Relaxed surfaces of RhSbBi (P21/c)

Miller indices refer to the conventional cell with roughly a = 6.8 Å, b = 6.7 Å, c = 6.8 Å, beta = 117.0°. A slab's termination, or an adsorbate's site, needn't be the most stable one. Unless it was free, the lattice is the bulk crystal's, which may come from another functional.

A (100) slab (8 Bi, 8 Rh and 8 Sb atoms), relaxed in r2SCAN:
24
Lattice="6.7272 0 0 0 6.8672 0 0 0 24.8366" pbc="T T F"
Bi 4.329 1.691 7.299
Bi 5.762 5.125 7.299
Rh 6.723 2.737 8.141
Rh 3.368 6.171 8.141
Sb 0.943 0.311 8.357
Sb 2.421 3.745 8.357
Sb 4.323 0.155 10.314
Sb 5.768 3.588 10.314
Rh 6.696 1.154 10.684
Rh 3.395 4.588 10.684
Bi 2.43 2.115 11.516
Bi 0.933 5.549 11.516
Bi 5.794 1.319 13.321
Bi 4.297 4.752 13.321
Rh 3.333 2.279 14.153
Rh 0.031 5.713 14.153
Sb 0.959 3.279 14.522
Sb 2.405 6.712 14.522
Sb 4.306 3.122 16.48
Sb 5.784 6.556 16.48
Rh 3.359 0.696 16.696
Rh 0.004 4.13 16.696
Bi 0.965 1.743 17.537
Bi 2.398 5.176 17.537

A (001) slab (8 Bi, 8 Rh and 8 Sb atoms), relaxed in r2SCAN:
24
Lattice="6.7272 0 0 0 6.8095 0 0 0 25.1658" pbc="T T F"
Bi 2.438 0.089 7.389
Sb 1.023 3.369 7.536
Rh 0.071 5.699 7.92
Rh 3.281 2.458 8.326
Sb 4.383 4.833 8.36
Bi 5.822 1.354 8.614
Bi 0.973 5.4 10.392
Sb 2.41 1.81 10.591
Rh 3.435 4.222 10.763
Rh 0.042 0.996 11.32
Sb 5.785 3.384 11.471
Bi 4.299 6.649 11.787
Bi 2.428 3.93 13.379
Sb 0.942 0.385 13.695
Rh 6.685 2.773 13.846
Rh 3.292 6.356 14.403
Sb 4.317 1.959 14.574
Bi 5.755 5.179 14.774
Bi 0.905 2.415 16.551
Rh 3.447 1.311 16.84
Sb 2.345 5.745 16.806
Rh 6.656 4.88 17.245
Sb 5.704 0.401 17.629
Bi 4.289 3.68 17.777

A (010) slab (8 Bi, 8 Rh and 8 Sb atoms), relaxed in r2SCAN:
24
Lattice="6.8095 0 0 -3.0401 6.1576 0 0 0 26.4394" pbc="T T F"
Sb 3.437 2.081 7.211
Bi -1.826 5.417 7.249
Rh 2.733 4.275 8.326
Rh 1.144 1.804 8.359
Bi 5.421 0.802 9.031
Sb 0.255 4.159 9.051
Sb 1.894 1.02 10.605
Bi 3.909 3.862 10.65
Rh -0.47 4.857 11.5
Rh 4.29 1.284 11.602
Bi -0.09 2.277 12.46
Sb 1.92 5.11 12.48
Sb 3.44 2.031 13.959
Bi -1.61 5.355 13.979
Rh 2.77 4.363 14.837
Rh 1.05 1.778 14.94
Bi 5.429 0.783 15.79
Sb 0.374 4.099 15.834
Sb 1.775 1.08 17.389
Bi 3.901 3.881 17.408
Rh 4.253 1.196 18.113
Rh -0.376 4.883 18.08
Bi -0.306 2.338 19.19
Sb 1.917 5.16 19.228

A (11-1) slab (12 Bi, 12 Rh and 12 Sb atoms), relaxed in r2SCAN:
36
Lattice="7.2198 0 0 -3.5552 8.8874 0 0 0 27.315" pbc="T T F"
Sb -1.712 5.946 7.677
Bi 1.787 5.65 7.785
Sb 3.694 2.026 8.486
Bi -0.049 1.813 8.565
Rh 3.924 4.509 9.188
Rh 5.111 0.049 9.33
Rh 2.103 0.156 9.292
Rh -0.278 4.542 9.323
Bi 3.684 7.297 9.869
Sb -0.012 7.06 10.123
Bi 1.875 4.104 11.038
Sb 5.362 3.956 11.279
Sb 1.843 1.201 11.61
Bi 5.336 1.041 11.817
Sb 3.689 7.028 12.907
Bi -0.057 6.85 13.106
Rh 0.25 0.635 13.589
Rh 3.305 0.661 13.726
Rh 5.149 5.024 13.658
Rh 2.07 5.16 13.657
Bi 0.057 3.334 14.209
Sb 3.531 3.156 14.408
Bi 5.439 0.255 15.498
Sb 1.712 0.096 15.705
Sb 1.858 6.228 16.036
Bi -1.875 6.08 16.277
Sb 0.012 3.124 17.192
Bi 3.536 2.887 17.446
Rh 1.453 1.141 18.023
Rh 5.664 1.248 17.985
Rh 0.278 5.642 17.992
Rh 3.296 5.675 18.126
Bi 0.049 8.371 18.75
Sb 3.526 8.159 18.829
Bi -1.787 4.535 19.53
Sb 1.712 4.238 19.638
